Relaxed structures: P6/mmm YCu5(0001) on Fm-3m Cu(111)

1 cell of YCu5(0001) on 4 of Cu(111), with [2-1-10] along [10-1]; the film is strained by +1.1% and +1.1% in the plane and −0.6% along its normal. The learned potential PET-MAD placed the film on the substrate, for up to three pairs of terminations. DFT then relaxed up to 6 Å on each side of the interface, with the rest of the substrate held and the rest of the film rigid, and the same atoms of each slab alone.

The interface (39 Cu and 3 Y atoms), relaxed in r2SCAN+rVV10:
42
Lattice="5.0479 0 0 -2.5239 4.3716 0 0 0 35.84" pbc="T T F"
Cu 1.262 0.724 6.908
Cu 3.787 0.724 6.908
Cu 0.001 2.909 6.908
Cu 2.525 2.909 6.908
Cu 0 1.452 8.936
Cu 2.524 1.452 8.936
Cu -1.262 3.638 8.936
Cu 1.262 3.638 8.936
Cu 0.005 0.002 10.968
Cu 2.529 0.002 10.968
Cu -1.257 2.188 10.968
Cu 1.267 2.188 10.968
Cu 1.264 0.732 13.013
Cu 3.792 0.731 13.015
Cu 0.006 2.916 13.015
Cu 2.53 2.916 13.017
Cu 0.012 1.456 15.075
Cu 2.537 1.456 15.062
Cu -1.25 3.64 15.062
Cu 1.276 3.64 15.063
Cu -1.261 2.191 17.122
Cu 1.298 2.189 17.115
Cu -2.504 4.348 17.115
Cu 0.02 4.366 17.087
Cu 1.295 0.716 19.101
Cu 3.809 0.714 19.108
Cu 0.03 2.91 19.108
Y 2.551 2.904 20.848
Cu 0.021 1.451 21.078
Cu 0.029 4.36 21.09
Cu 1.283 0.721 23.042
Cu 3.809 0.722 23.047
Cu 0.022 2.906 23.047
Cu 0.021 1.45 25.028
Y 2.545 2.907 24.972
Cu 0.022 4.364 25.029
Cu 1.283 0.723 27.014
Cu 3.807 0.721 27.015
Cu 0.021 2.906 27.014
Y 2.542 2.907 28.776
Cu 0.021 1.45 29.013
Cu 0.018 4.366 29.011

The strained slab of P6/mmm YCu5(0001) alone (15 Cu and 3 Y atoms), relaxed in r2SCAN+rVV10:
18
Lattice="5.0479 0 0 -2.5239 4.3716 0 0 0 23.04" pbc="T T F"
Cu 1.261 0.733 6.564
Cu 3.784 0.733 6.568
Cu -0.002 2.919 6.568
Y 2.523 2.919 8.356
Cu 2.525 0.003 8.505
Cu -0.004 1.463 8.505
Cu 1.261 0.733 10.472
Cu 3.785 0.733 10.476
Cu -0.001 2.919 10.476
Y 2.524 2.919 12.407
Cu 2.525 0.004 12.464
Cu -0.001 1.462 12.464
Cu 1.262 0.734 14.449
Cu 0 2.918 14.45
Cu 3.786 0.733 14.45
Y 2.521 2.918 16.211
Cu 2.521 0.005 16.447
Cu -0.001 1.462 16.448

The interface (39 Cu and 3 Y atoms), relaxed in r2SCAN+rVV10:
42
Lattice="5.0479 0 0 -2.5239 4.3716 0 0 0 35.84" pbc="T T F"
Cu 1.262 0.724 6.829
Cu 3.787 0.724 6.829
Cu 0.001 2.909 6.829
Cu 2.525 2.909 6.829
Cu 0 1.452 8.856
Cu 2.524 1.452 8.856
Cu -1.262 3.638 8.856
Cu 1.262 3.638 8.856
Cu 0.005 0.002 10.889
Cu 2.529 0.002 10.889
Cu -1.257 2.188 10.889
Cu 1.267 2.188 10.889
Cu 1.273 0.732 12.912
Cu 3.796 0.728 12.943
Cu 0.014 2.92 12.943
Cu 2.531 2.92 12.946
Cu 0.05 1.442 14.959
Cu 2.523 1.443 14.969
Cu -1.237 3.671 14.968
Cu 1.287 3.643 15.051
Cu -1.224 2.18 16.83
Cu 0.044 0 17.133
Cu 1.299 2.183 17.134
Cu 0.035 4.371 17.145
Cu 1.3 0.746 19.177
Cu 1.305 3.658 19.176
Y -1.221 2.204 19.472
Cu 0.038 0.02 21.21
Cu 2.563 0.021 21.212
Cu 1.302 2.207 21.209
Cu 1.302 0.751 23.204
Cu 1.295 3.669 23.206
Y -1.226 2.21 23.253
Cu 0.036 0.025 25.202
Cu 2.56 0.026 25.201
Cu 1.297 2.21 25.201
Cu 1.3 0.755 27.171
Y -1.226 2.212 27.241
Cu 1.297 3.67 27.169
Cu 0.036 0.026 29.096
Cu 2.559 0.027 29.097
Cu 1.296 2.214 29.095

The strained slab of P6/mmm YCu5(0001) alone (15 Cu and 3 Y atoms), relaxed in r2SCAN+rVV10:
18
Lattice="5.0479 0 0 -2.5239 4.3716 0 0 0 23.04" pbc="T T F"
Cu 1.279 0.778 6.592
Cu 1.316 3.671 6.592
Y -1.226 2.224 6.724
Cu 0.036 0.038 8.579
Cu 2.56 0.038 8.571
Cu 1.298 2.224 8.579
Y -1.226 2.224 10.55
Cu 1.299 0.766 10.571
Cu 1.297 3.682 10.572
Cu 0.036 0.038 12.554
Cu 2.56 0.039 12.553
Cu 1.297 2.223 12.553
Cu 1.3 0.768 14.523
Cu 1.297 3.683 14.521
Y -1.226 2.224 14.594
Cu 0.036 0.039 16.448
Cu 2.559 0.04 16.449
Cu 1.296 2.227 16.447
